Relaxed point defects in Cu2ZnSiSe2S2 (C2)

Each is one defect in a periodic cell, named by the atoms that it adds and removes. Nearby atoms may have rearranged, and its site needn't be the most stable one. Unless it was free, the lattice is the bulk crystal's, which may come from another functional.

V in place of one Cu atom (Cu11S12Se12Si6VZn6, charge +2, atomic moments summing to 1.8 μB), relaxed in HSE06:
48
Lattice="3.6393 -8.0449 4.8307 3.6393 8.0449 4.8307 -4.7273 0 9.6497" pbc="T T T"
S 0.46 1.281 1.83
Cu 1.315 2.62 3.444
Cu 1.307 -2.625 3.453
Se -0.513 -1.232 4.155
Zn 3.647 0.024 4.934
Zn 3.579 5.26 4.894
Se 1.772 -3.903 5.461
Se 1.761 1.451 5.519
Cu -0.028 -0.022 6.19
S 4.161 -1.429 6.688
S -1.839 1.268 6.681
S 4.159 3.929 6.719
Si 2.466 -2.621 7.22
Si 2.443 2.76 7.259
S 0.755 -1.454 7.775
S 0.75 3.941 7.824
Cu -1.049 -2.732 8.333
Cu 4.905 -0.021 8.315
Cu -1.08 2.67 8.289
Se 3.153 -3.953 8.942
Se -2.88 -1.259 8.972
Se 3.12 1.449 8.994
Zn 1.302 -5.414 9.636
Zn 1.355 -0.12 9.591
Zn 1.274 5.318 9.667
Se -0.569 -3.955 10.338
Se 5.397 -1.264 10.321
Se -0.54 1.46 10.329
Cu 3.61 -2.76 10.989
V -2.383 0.025 11.002
Cu 3.62 2.685 10.996
S 1.826 -1.416 11.497
S 1.789 3.94 11.531
Si 0.084 -7.913 12.035
Si 0.174 -2.641 12.02
Si 6.019 0.015 12.081
Si 0.114 2.784 12.156
S -1.558 -1.412 12.636
S 4.392 1.272 12.611
S -1.606 3.946 12.637
Cu 2.596 -0.035 13.139
Se 0.786 -3.888 13.814
Se 0.792 1.419 13.828
Zn -1.115 -5.32 14.377
Se 3.071 -1.243 15.187
Cu 1.245 2.654 15.85
Cu 1.264 -2.689 15.854
S 2.016 1.249 17.466

V in place of one Cu atom (Cu11S12Se12Si6VZn6, charge +1, atomic moments summing to 2.6 μB), relaxed in HSE06:
48
Lattice="3.6393 -8.0449 4.8307 3.6393 8.0449 4.8307 -4.7273 0 9.6497" pbc="T T T"
S 0.325 1.411 1.77
Cu 1.313 -2.588 3.426
Cu 1.302 2.599 3.444
Se -0.508 -1.181 4.104
Zn 3.62 5.3 4.843
Zn 3.69 -0.017 4.923
Se 1.726 -3.854 5.461
Se 1.791 1.428 5.504
Cu -0.021 -0.03 6.183
S 4.176 -1.452 6.704
S -1.841 1.253 6.677
S 4.163 3.952 6.695
Si 2.457 -2.612 7.233
Si 2.467 2.759 7.24
S 0.763 -1.431 7.8
S 0.769 3.926 7.806
Cu -1.061 -2.711 8.319
Cu 4.92 -0.022 8.31
Cu -1.026 2.611 8.31
Se 3.138 -3.956 8.948
Se -2.868 -1.233 9.003
Se 3.128 1.442 8.976
Zn 1.284 -5.423 9.641
Zn 1.314 -0.082 9.647
Zn 1.3 5.322 9.643
Se -0.55 -3.935 10.336
Se 5.403 -1.252 10.319
Se -0.562 1.405 10.359
Cu 3.638 -2.764 10.979
Cu 3.612 2.683 10.986
V -2.507 0.005 11.191
S 1.857 -1.437 11.509
S 1.783 3.947 11.518
Si 5.999 0.096 12.045
Si 0.094 -7.945 12.067
Si 0.218 -2.672 12.056
Si 0.106 2.759 12.102
S 4.329 1.275 12.62
S -1.607 3.92 12.638
S -1.458 -1.488 12.705
Cu 2.563 -0.054 13.168
Se 0.828 -3.961 13.816
Se 0.792 1.44 13.823
Zn -1.168 -5.276 14.33
Se 3.085 -1.263 15.194
Cu 1.272 -2.723 15.843
Cu 1.256 2.682 15.832
S 2.015 1.25 17.433

V in place of one Cu atom (Cu11S12Se12Si6VZn6, atomic moments summing to 3.1 μB), relaxed in HSE06:
48
Lattice="3.6393 -8.0449 4.8307 3.6393 8.0449 4.8307 -4.7273 0 9.6497" pbc="T T T"
S 0.322 1.394 1.806
Cu 1.305 -2.61 3.431
Cu 1.368 2.577 3.445
Se -0.518 -1.192 4.108
Se 1.736 -3.862 5.478
Se 1.786 1.444 5.528
Cu -0.019 -0.033 6.178
S 4.161 -1.426 6.687
S -1.851 1.248 6.655
S 4.158 3.961 6.687
Si 2.465 -2.605 7.237
Si 2.467 2.767 7.254
S 0.772 -1.419 7.808
S 0.766 3.931 7.817
Cu -1.073 -2.674 8.315
Cu 4.928 -0.029 8.313
Cu -1.02 2.585 8.305
Se 3.154 -3.959 8.94
Se -2.86 -1.188 9.002
Se 3.146 1.452 8.984
Zn 1.285 -5.419 9.621
Zn 1.287 5.34 9.647
Zn 1.315 -0.068 9.664
Se -0.552 -3.936 10.317
Se 5.408 -1.262 10.324
Se -0.547 1.399 10.359
Cu 3.637 -2.77 10.979
Cu 3.613 2.691 11.002
V -2.473 0.004 11.275
S 1.844 -1.462 11.507
S 1.789 3.967 11.513
Si 6.008 0.104 12.045
Si 0.09 -7.969 12.054
Si 0.193 -2.689 12.069
Si 0.109 2.765 12.074
S 4.315 1.258 12.622
S -1.593 3.94 12.624
S -1.457 -1.521 12.747
Cu 2.527 -0.054 13.149
Se 0.825 -4.001 13.815
Se 0.784 1.461 13.811
Zn -1.161 -5.335 14.375
Zn -1.072 0.008 14.496
Zn -1.07 5.334 14.469
Se 3.055 -1.259 15.166
Cu 1.241 -2.723 15.824
Cu 1.257 2.688 15.832
S 2.017 1.247 17.421

V in place of one Cu atom (Cu11S12Se12Si6VZn6, charge -1, atomic moments summing to 3.5 μB), loosely relaxed in HSE06:
48
Lattice="3.6393 -8.0449 4.8307 3.6393 8.0449 4.8307 -4.7273 0 9.6497" pbc="T T T"
S 0.312 1.487 1.747
Cu 1.267 -2.529 3.292
Cu 1.439 2.548 3.415
Se -0.547 -1.216 4.138
Zn 3.529 -5.243 4.7
Se 1.696 -3.795 5.453
Se 1.759 1.458 5.539
Cu -0.029 -0.035 6.185
S 4.121 -1.387 6.633
S -1.854 1.269 6.663
S 4.145 3.921 6.701
Si 2.484 -7.971 7.172
Si 2.46 -2.587 7.232
Si 2.435 2.755 7.289
S 0.769 -1.406 7.828
S 0.748 3.94 7.866
Cu -1.082 -2.67 8.315
Cu 4.912 -0.031 8.291
Cu -1 2.535 8.37
Se 3.182 -3.959 8.912
Se -2.845 -1.166 9.025
Se 3.129 1.435 9.016
Zn 1.323 -5.452 9.568
Zn 1.288 -0.057 9.702
Zn 1.255 5.371 9.703
Se -0.505 -3.985 10.28
Se 5.415 -1.274 10.3
Se -0.611 1.339 10.433
Cu 3.668 -2.801 10.979
Cu 3.648 2.691 11.023
V -2.612 -0.062 11.39
S 1.888 -1.478 11.495
S 1.79 3.957 11.517
Si 0.247 -2.735 12.041
Si 0.09 -7.948 12.075
Si 0.106 2.755 12.082
S 4.38 1.216 12.593
S -1.402 -1.61 12.706
S -1.553 3.973 12.656
Cu 2.559 -0.046 13.137
Se 0.855 -4.007 13.826
Se 0.782 1.439 13.811
Zn -1.159 0.027 14.349
Zn -1.027 5.381 14.55
Se 3.014 -1.232 15.196
Cu 1.265 2.686 15.815
Cu 1.209 -2.721 15.852
S 2.01 1.268 17.435

V in place of one Cu atom (Cu11S12Se12Si6VZn6, charge -2, atomic moments summing to 3 μB), relaxed in HSE06:
48
Lattice="3.6393 -8.0449 4.8307 3.6393 8.0449 4.8307 -4.7273 0 9.6497" pbc="T T T"
S 0.564 1.155 1.842
Si -1.154 0.041 2.43
Cu 1.355 2.575 3.442
Cu 1.272 -2.713 3.532
Se -0.546 -1.272 4.191
Zn 3.731 -0.011 4.974
Se 1.84 -3.97 5.556
Se 1.818 1.437 5.55
Cu 0.002 -0.045 6.202
S -1.821 1.25 6.663
S 4.169 3.96 6.715
S 4.222 -1.466 6.793
Si 2.492 -2.624 7.261
Si 2.472 2.782 7.262
S 0.804 -1.436 7.827
S 0.74 3.904 7.81
Cu -0.997 -2.812 8.276
Cu -1.176 2.687 8.344
Cu 4.999 -0.015 8.357
Se -2.893 -1.299 8.775
Se 3.185 -3.982 8.965
Se 3.192 1.478 8.976
Zn 1.188 5.332 9.64
Zn 1.307 -5.401 9.67
Zn 1.35 0.018 9.675
Se -0.552 -3.998 10.316
Se 5.418 -1.274 10.376
Se -0.537 1.467 10.352
Cu 3.584 -2.769 10.998
V -2.245 -0.336 10.97
Cu 3.641 2.663 11.05
Si -0.332 -1.852 11.197
S 1.809 -1.412 11.441
S 1.789 3.946 11.455
Si 0.102 2.777 12.079
S 4.434 1.237 12.647
S -1.572 3.943 12.7
S -1.577 -1.472 12.99
Cu 2.56 -0.023 13.065
Se 0.748 -3.874 13.722
Se 0.808 1.461 13.804
Zn -0.867 -5.36 14.499
Zn -1.026 5.381 14.541
Se 2.958 -1.257 15.109
Cu 1.217 -2.889 15.795
Cu 1.25 2.664 15.853
Si 3.713 0.091 16.787
S 2.065 1.271 17.465

V in place of one Cu atom (Cu11S12Se12Si6VZn6, charge +4, atomic moments summing to 1.8 μB), relaxed in HSE06:
48
Lattice="3.6393 -8.0449 4.8307 3.6393 8.0449 4.8307 -4.7273 0 9.6497" pbc="T T T"
S 0.463 1.269 1.857
Cu 1.318 2.685 3.449
Cu 1.295 -2.627 3.462
Se -0.521 -1.24 4.172
Zn 3.646 0.023 4.911
Zn 3.615 5.243 4.879
Se 1.764 -3.918 5.458
Se 1.76 1.465 5.489
Cu -0.021 0.007 6.181
S 4.162 -1.419 6.684
S -1.855 1.268 6.678
S 4.177 3.93 6.713
Si 2.449 -2.619 7.208
Si 2.457 2.766 7.249
S 0.749 -1.431 7.762
S 0.768 3.978 7.802
Cu -1.052 2.707 8.249
Cu -1.02 -2.723 8.324
Cu 4.917 -0.004 8.32
Se 3.128 -3.938 8.949
Se -2.874 -1.273 8.974
Se 3.103 1.453 8.992
Zn 1.272 -5.415 9.645
Zn 1.335 -0.119 9.603
Zn 1.279 5.307 9.698
Se -0.597 -3.962 10.333
Se 5.412 -1.266 10.3
Se -0.549 1.458 10.298
Cu 3.634 -2.732 10.978
V -2.378 0.018 10.994
Cu 3.621 2.671 11.006
S 1.805 -1.431 11.495
S 1.8 3.935 11.535
Si 0.144 -2.651 12.038
Si 0.086 -7.934 12.054
Si 6.024 0.019 12.107
Si 0.128 2.755 12.127
S -1.572 -1.413 12.64
S 4.38 1.263 12.625
S -1.589 3.94 12.622
Cu 2.594 -0.044 13.139
Se 0.786 -3.911 13.814
Se 0.796 1.411 13.823
Zn -1.108 -5.326 14.421
Se 3.054 -1.255 15.184
Cu 1.258 -2.694 15.865
Cu 1.259 2.628 15.871
S 2.016 1.245 17.499

V in place of one Cu atom (Cu11S12Se12Si6VZn6, charge -4, atomic moments summing to 3 μB), relaxed in HSE06:
48
Lattice="3.6393 -8.0449 4.8307 3.6393 8.0449 4.8307 -4.7273 0 9.6497" pbc="T T T"
S 0.144 1.45 1.98
Cu 1.08 -2.615 3.445
Cu 1.388 2.533 3.55
Se -0.76 -1.245 4.22
Se 1.8 -3.873 5.394
Se 1.928 1.317 5.522
Cu 0.01 0.007 6.164
S 4.162 -1.499 6.577
S -1.847 1.254 6.651
S 4.131 3.919 6.683
Si 2.474 -2.631 7.173
Si 2.455 2.695 7.193
S 0.784 -1.451 7.771
S 0.854 3.966 7.775
Cu 4.915 -0.09 8.199
Si -3.326 0.753 8.2
Cu -0.863 2.605 8.195
Cu -0.959 -2.822 8.37
Se -2.896 -1.45 8.845
Se 3.112 -3.983 8.9
Se 3.179 1.429 8.963
Zn 1.406 -0.137 9.652
Zn 0.976 5.382 9.733
Zn 1.148 -5.315 9.777
Se 5.479 -1.199 10.295
Se -0.415 1.38 10.278
Se -0.507 -3.71 10.558
V -2.744 0.477 10.554
Cu 3.792 -2.802 10.866
Cu 3.663 2.705 10.979
S 2.06 -1.463 11.41
S 1.795 3.938 11.495
Si 0.137 2.706 12.059
Si 5.901 0.101 12.163
Si 0.308 -2.317 12.423
S -2.356 -0.965 12.382
S -1.589 3.858 12.606
S 4.233 1.334 12.707
Cu 2.554 -0.141 13.181
Se 0.934 -4.087 13.78
Se 0.749 1.413 13.794
Zn -0.726 -0.64 13.898
Zn -1.018 -5.461 14.374
Zn -1.08 5.275 14.475
Se 2.961 -1.185 15.253
Cu 1.317 2.794 15.723
Cu 1.319 -2.798 15.772
S 1.908 1.304 17.335

V in place of one Cu atom (Cu11S12Se12Si6VZn6, charge -3, atomic moments summing to 2.4 μB), relaxed in HSE06:
48
Lattice="3.6393 -8.0449 4.8307 3.6393 8.0449 4.8307 -4.7273 0 9.6497" pbc="T T T"
S 0.316 1.451 1.88
Cu 1.021 -2.645 3.413
Cu 1.337 2.577 3.578
Se -0.712 -1.199 4.202
Zn 3.51 -5.306 4.74
Zn 3.626 5.248 4.871
Se 1.702 -3.806 5.438
Se 1.932 1.309 5.499
Cu 0.036 0.007 6.179
S 4.169 -1.494 6.605
S -1.831 1.241 6.635
S 4.146 3.869 6.683
Si 2.464 -2.593 7.21
Si 2.448 2.678 7.189
Si 2.375 -7.916 7.287
S 0.765 -1.431 7.804
S 0.861 3.977 7.766
Cu -0.897 2.663 8.136
Cu 4.926 -0.073 8.219
Si -3.264 0.755 8.21
Cu -0.933 -2.856 8.39
Se -2.948 -1.541 8.705
Se 3.108 -3.961 8.919
Se 3.142 1.407 8.961
Zn 1.327 -0.101 9.687
Zn 0.993 5.404 9.71
Zn 1.164 -5.314 9.776
Se 5.48 -1.191 10.317
Se -0.47 1.485 10.301
V -2.643 0.201 10.503
Se -0.509 -3.742 10.571
Cu 3.742 -2.768 10.896
Cu 3.623 2.674 10.961
S 1.992 -1.447 11.424
S 1.794 3.947 11.49
Si 0.132 2.752 12.108
S -2.26 -1.134 12.333
Si 0.248 -2.32 12.458
S -1.617 3.877 12.629
S 4.345 1.342 12.653
Cu 2.624 -0.103 13.129
Se 0.854 -4.135 13.812
Se 0.795 1.411 13.788
Zn -0.714 -0.611 13.961
Se 2.954 -1.177 15.199
Cu 1.329 -2.796 15.755
Cu 1.347 2.741 15.757
S 1.955 1.312 17.424
